Relaxed point defects in IrPt2 (P-3m1)

Each is one defect in a periodic cell, named by the atoms that it adds and removes. Nearby atoms may have rearranged, and its site needn't be the most stable one. Unless it was free, the lattice is the bulk crystal's, which may come from another functional.

One interstitial H atom (HIr12Pt24), relaxed in r2SCAN with the lattice free:
37
Lattice="5.5608 0 -13.448 -2.7804 -4.8158 -13.448 0 0 -20.172" pbc="T T T"
Pt 2.778 -3.216 -38.115
Pt 1.39 -4.007 -35.826
Ir 1.391 -2.413 -33.605
Ir 5.473 -0.056 -33.626
H -1.396 -4.022 -33.043
Pt 0.007 -3.209 -31.374
Pt 2.774 -3.222 -31.394
Pt 4.154 -0.821 -31.381
Pt -1.396 -4.022 -29.097
Pt 1.381 -4.016 -29.099
Pt 2.759 -1.618 -29.102
Ir -0.017 -4.808 -26.877
Ir -1.405 -2.436 -26.877
Ir 1.378 -2.414 -26.881
Ir 4.166 -2.322 -26.902
Pt -0.003 -3.224 -24.667
Pt 2.76 -3.214 -24.65
Pt 1.387 -0.812 -24.67
Pt 4.163 -0.798 -24.657
Pt -1.396 -4.022 -22.374
Pt 1.383 -4.038 -22.36
Pt 0.005 -1.627 -22.378
Pt 2.772 -1.621 -22.375
Ir -2.777 -4.809 -20.156
Ir -1.386 -2.433 -20.156
Ir 1.386 -2.424 -20.157
Ir 2.857 -0.058 -20.178
Pt -0.007 -3.218 -17.946
Pt 1.388 -0.828 -17.926
Pt 4.179 -0.817 -17.933
Pt 0.002 -1.614 -15.651
Pt -1.396 -4.022 -15.646
Pt 2.789 -1.609 -15.636
Ir 0.015 -0.008 -13.429
Pt 1.38 -0.812 -11.219
Pt -0.017 -1.605 -8.912
Ir 2.757 -0.01 -6.708

One interstitial O atom (Ir24OPt48), relaxed in r2SCAN with the lattice free:
73
Lattice="-8.3499 -4.8208 0 8.3499 -4.8208 0 0 0 13.4895" pbc="T T T"
O 0.002 -8.038 0.511
Pt -2.768 -8.032 2.216
Pt 2.771 -8.032 2.216
Pt -4.184 -5.622 2.21
Pt -1.389 -5.642 2.216
Pt 1.392 -5.642 2.216
Pt 4.187 -5.622 2.21
Pt -2.782 -3.217 2.22
Pt 0.002 -3.229 2.21
Pt 2.785 -3.217 2.22
Pt -1.378 -0.798 2.216
Pt 1.381 -0.798 2.216
Pt 0.002 -8.038 2.531
Pt -2.781 -6.431 4.518
Pt 2.785 -6.431 4.518
Pt -4.168 -4.022 4.525
Pt -1.392 -4.016 4.525
Pt 1.395 -4.016 4.525
Pt 4.171 -4.022 4.525
Pt -2.785 -1.614 4.525
Pt 0.002 -1.61 4.518
Pt 2.789 -1.614 4.525
Pt 0.002 -6.4 4.609
Pt -6.93 -4.036 4.609
Pt 6.933 -4.036 4.609
Ir -4.176 -7.229 6.735
Ir -5.555 -4.83 6.744
Ir -2.787 -4.825 6.735
Ir 0.002 -4.813 6.744
Ir 2.79 -4.825 6.735
Ir 5.559 -4.83 6.744
Ir -4.171 -2.409 6.735
Ir -1.387 -2.418 6.735
Ir 1.39 -2.418 6.735
Ir -1.394 -7.232 6.767
Ir 1.397 -7.232 6.767
Ir 0.002 -0.008 6.767
Pt -4.178 -5.625 8.943
Pt -1.391 -5.625 8.945
Pt 1.394 -5.625 8.945
Pt 4.181 -5.625 8.943
Pt -5.563 -3.218 8.945
Pt 0.002 -3.222 8.943
Pt 5.566 -3.218 8.945
Pt -1.392 -0.809 8.945
Pt 1.395 -0.809 8.945
Pt 0.002 -8.038 8.977
Pt -2.782 -3.217 8.953
Pt 2.785 -3.217 8.953
Pt -2.858 -6.387 11.202
Pt 2.861 -6.387 11.202
Pt -1.403 -4.064 11.245
Pt 1.406 -4.064 11.245
Pt -4.204 -3.988 11.245
Pt 4.207 -3.988 11.245
Pt 0.002 -1.698 11.202
Pt -2.738 -1.6 11.245
Pt 2.741 -1.6 11.245
Pt -1.381 -8.837 11.279
Pt 1.384 -8.837 11.279
Pt 0.002 -6.441 11.279
Ir -1.632 -7.095 13.381
Ir 1.636 -7.095 13.381
Ir 0.002 -0.283 13.381
Ir -5.57 -4.821 13.48
Ir -2.814 -4.775 13.476
Ir 0.002 -4.83 13.48
Ir 2.817 -4.775 13.476
Ir 5.573 -4.821 13.48
Ir -1.417 -2.466 13.476
Ir 1.42 -2.466 13.476
Ir -4.115 -2.411 13.476
Ir 4.118 -2.411 13.476

One interstitial B atom (BIr24Pt48), relaxed in r2SCAN with the lattice free:
73
Lattice="-8.3492 -4.8204 0 8.3492 -4.8204 0 0 0 13.4579" pbc="T T T"
Pt 0.002 -8.037 2.187
Pt -4.177 -5.625 2.202
Pt -1.401 -5.621 2.192
Pt 1.404 -5.621 2.192
Pt 4.18 -5.625 2.202
Pt -5.554 -3.211 2.192
Pt -2.782 -3.217 2.207
Pt 0.002 -3.222 2.202
Pt 2.785 -3.217 2.207
Pt 5.557 -3.211 2.192
Pt -1.39 -0.819 2.192
Pt 1.393 -0.819 2.192
Pt -2.796 -6.422 4.504
Pt 0.002 -6.356 4.454
Pt 2.799 -6.422 4.504
Pt -6.892 -4.058 4.454
Pt 6.895 -4.058 4.454
Pt -4.16 -4.023 4.51
Pt -1.394 -4.008 4.51
Pt 1.397 -4.008 4.51
Pt 4.164 -4.023 4.51
Pt -2.79 -1.62 4.51
Pt 0.002 -1.627 4.504
Pt 2.793 -1.62 4.51
B 0.002 -8.037 5.695
Ir -5.535 -4.841 6.743
Ir -2.767 -4.796 6.73
Ir 0.002 -4.789 6.743
Ir 2.77 -4.796 6.73
Ir 5.538 -4.841 6.743
Ir -4.156 -2.44 6.73
Ir -1.422 -2.415 6.73
Ir 1.425 -2.415 6.73
Ir 4.159 -2.44 6.73
Ir -1.506 -7.167 6.82
Ir 1.509 -7.167 6.82
Ir 0.002 -0.137 6.82
Pt -4.143 -5.644 8.949
Pt 4.147 -5.644 8.949
Pt 0.002 -3.183 8.949
Pt 0.002 -8.037 8.97
Pt -6.928 -5.626 8.975
Pt -1.375 -5.603 8.975
Pt 1.378 -5.603 8.975
Pt 6.931 -5.626 8.975
Pt -5.551 -3.242 8.975
Pt -2.782 -3.217 8.96
Pt 2.785 -3.217 8.96
Pt 5.554 -3.242 8.975
Pt -2.778 -6.433 11.251
Pt 0.002 -6.429 11.26
Pt 2.781 -6.433 11.251
Pt -6.955 -4.021 11.26
Pt -4.169 -4.025 11.252
Pt -1.388 -4.015 11.252
Pt 1.391 -4.015 11.252
Pt 4.172 -4.025 11.252
Pt 6.958 -4.021 11.26
Pt -2.787 -1.611 11.252
Pt 0.002 -1.606 11.251
Pt 2.791 -1.611 11.252
Ir -1.389 -7.234 13.453
Ir 1.393 -7.234 13.453
Ir -5.563 -4.825 13.454
Ir -2.783 -4.823 13.455
Ir 0.002 -4.822 13.454
Ir 2.786 -4.823 13.455
Ir 5.566 -4.825 13.454
Ir -4.172 -2.413 13.455
Ir -1.39 -2.415 13.455
Ir 1.393 -2.415 13.455
Ir 4.175 -2.413 13.455
Ir 0.002 -0.003 13.453

One interstitial N atom (Ir24NPt48), relaxed in r2SCAN with the lattice free:
73
Lattice="-8.3475 -4.8194 0 8.3475 -4.8194 0 0 0 13.481" pbc="T T T"
N 0.002 -8.036 0.52
Pt -4.172 -5.626 2.214
Pt -1.387 -5.625 2.219
Pt 1.39 -5.625 2.219
Pt 4.175 -5.626 2.214
Pt -5.564 -3.219 2.219
Pt -2.781 -3.216 2.216
Pt 0.002 -3.216 2.214
Pt 2.784 -3.216 2.216
Pt 5.567 -3.219 2.219
Pt -1.392 -0.804 2.219
Pt 1.395 -0.804 2.219
Pt 0.002 -8.036 2.466
Pt -2.779 -6.431 4.514
Pt 2.782 -6.431 4.514
Pt -4.165 -4.022 4.527
Pt -1.391 -4.012 4.527
Pt 1.394 -4.012 4.527
Pt 4.168 -4.022 4.527
Pt -2.787 -1.615 4.527
Pt 0.002 -1.607 4.514
Pt 2.79 -1.615 4.527
Pt 0.002 -6.399 4.582
Pt -6.929 -4.035 4.582
Pt 6.932 -4.035 4.582
Ir -4.172 -7.229 6.733
Ir -5.556 -4.827 6.744
Ir -2.784 -4.825 6.733
Ir 0.002 -4.814 6.744
Ir 2.787 -4.825 6.733
Ir 5.559 -4.827 6.744
Ir -4.173 -2.41 6.733
Ir -1.387 -2.414 6.733
Ir 1.39 -2.414 6.733
Ir -1.389 -7.233 6.75
Ir 1.393 -7.233 6.75
Ir 0.002 -0.003 6.75
Pt -4.182 -5.62 8.937
Pt -1.394 -5.625 8.938
Pt 1.397 -5.625 8.938
Pt 4.185 -5.62 8.937
Pt -5.56 -3.213 8.938
Pt 0.002 -3.228 8.937
Pt 5.564 -3.213 8.938
Pt -1.389 -0.811 8.938
Pt 1.392 -0.811 8.938
Pt 0.002 -8.036 8.961
Pt -2.781 -3.216 8.952
Pt 2.784 -3.216 8.952
Pt -2.838 -6.396 11.201
Pt 2.841 -6.396 11.201
Pt -1.4 -4.051 11.245
Pt 1.403 -4.051 11.245
Pt -4.195 -3.995 11.245
Pt 4.198 -3.995 11.245
Pt 0.002 -1.675 11.201
Pt -2.748 -1.603 11.245
Pt 2.751 -1.603 11.245
Pt -1.386 -8.837 11.252
Pt 0.002 -6.433 11.252
Pt -6.958 -4.018 11.252
Ir -1.583 -7.121 13.388
Ir 1.586 -7.121 13.388
Ir 0.002 -0.226 13.388
Ir -5.549 -4.831 13.475
Ir -2.806 -4.788 13.471
Ir 0.002 -4.806 13.475
Ir 2.809 -4.788 13.471
Ir 5.552 -4.831 13.475
Ir -1.408 -2.452 13.471
Ir 1.411 -2.452 13.471
Ir -4.13 -2.409 13.471
Ir 4.133 -2.409 13.471

One interstitial He atom (HeIr24Pt48), relaxed in r2SCAN with the lattice free:
73
Lattice="-8.3527 -4.8225 0 8.3527 -4.8225 0 0 0 13.446" pbc="T T T"
Ir -1.659 -7.079 0.044
Ir 1.659 -7.079 0.044
Ir -5.592 -4.809 0.008
Ir -2.788 -4.759 0.016
Ir 0 -4.849 0.008
Ir 2.788 -4.759 0.016
Ir 5.592 -4.809 0.008
Ir -4.119 -2.44 0.016
Ir -1.445 -2.447 0.016
Ir 1.445 -2.447 0.016
Ir 4.119 -2.44 0.016
Ir 0 -0.309 0.044
Pt 0 -8.037 2.174
Pt -4.172 -5.628 2.226
Pt 4.172 -5.628 2.226
Pt 0 -3.21 2.226
Pt -6.946 -5.626 2.256
Pt -1.385 -5.614 2.256
Pt 1.385 -5.614 2.256
Pt 6.946 -5.626 2.256
Pt -5.562 -3.227 2.256
Pt -2.784 -3.215 2.261
Pt 2.784 -3.215 2.261
Pt 5.562 -3.227 2.256
Pt -1.388 -8.839 4.532
Pt 1.388 -8.839 4.532
Pt -5.569 -6.428 4.536
Pt -2.785 -6.429 4.531
Pt 0 -6.435 4.532
Pt 2.785 -6.429 4.531
Pt 5.569 -6.428 4.536
Pt -4.178 -4.019 4.536
Pt -1.391 -4.02 4.536
Pt 1.391 -4.02 4.536
Pt 4.178 -4.019 4.536
Pt 0 -1.609 4.531
Ir 0 -9.637 6.732
Ir -1.386 -7.237 6.732
Ir 1.386 -7.237 6.732
Ir -5.571 -4.821 6.733
Ir -2.784 -4.823 6.735
Ir 0 -4.826 6.733
Ir 2.784 -4.823 6.735
Ir 5.571 -4.821 6.733
Ir -4.177 -2.411 6.735
Ir -1.392 -2.411 6.735
Ir 1.392 -2.411 6.735
Ir 4.177 -2.411 6.735
Pt -2.785 -8.033 8.929
Pt 2.785 -8.033 8.929
Pt -4.187 -5.62 8.928
Pt -1.397 -5.628 8.929
Pt 1.397 -5.628 8.929
Pt 4.187 -5.62 8.928
Pt -2.784 -3.215 8.943
Pt 0 -3.227 8.928
Pt 2.784 -3.215 8.943
Pt -1.388 -0.807 8.929
Pt 1.388 -0.807 8.929
Pt 0 -8.037 8.953
Pt -2.819 -6.41 11.202
Pt 0 -6.418 11.23
Pt 2.819 -6.41 11.202
Pt -6.95 -4.025 11.23
Pt -4.191 -4.006 11.229
Pt -1.396 -4.037 11.229
Pt 1.396 -4.037 11.229
Pt 4.191 -4.006 11.229
Pt 6.95 -4.025 11.23
Pt -2.766 -1.601 11.229
Pt 0 -1.647 11.202
Pt 2.766 -1.601 11.229
He 0 -8.037 13.117
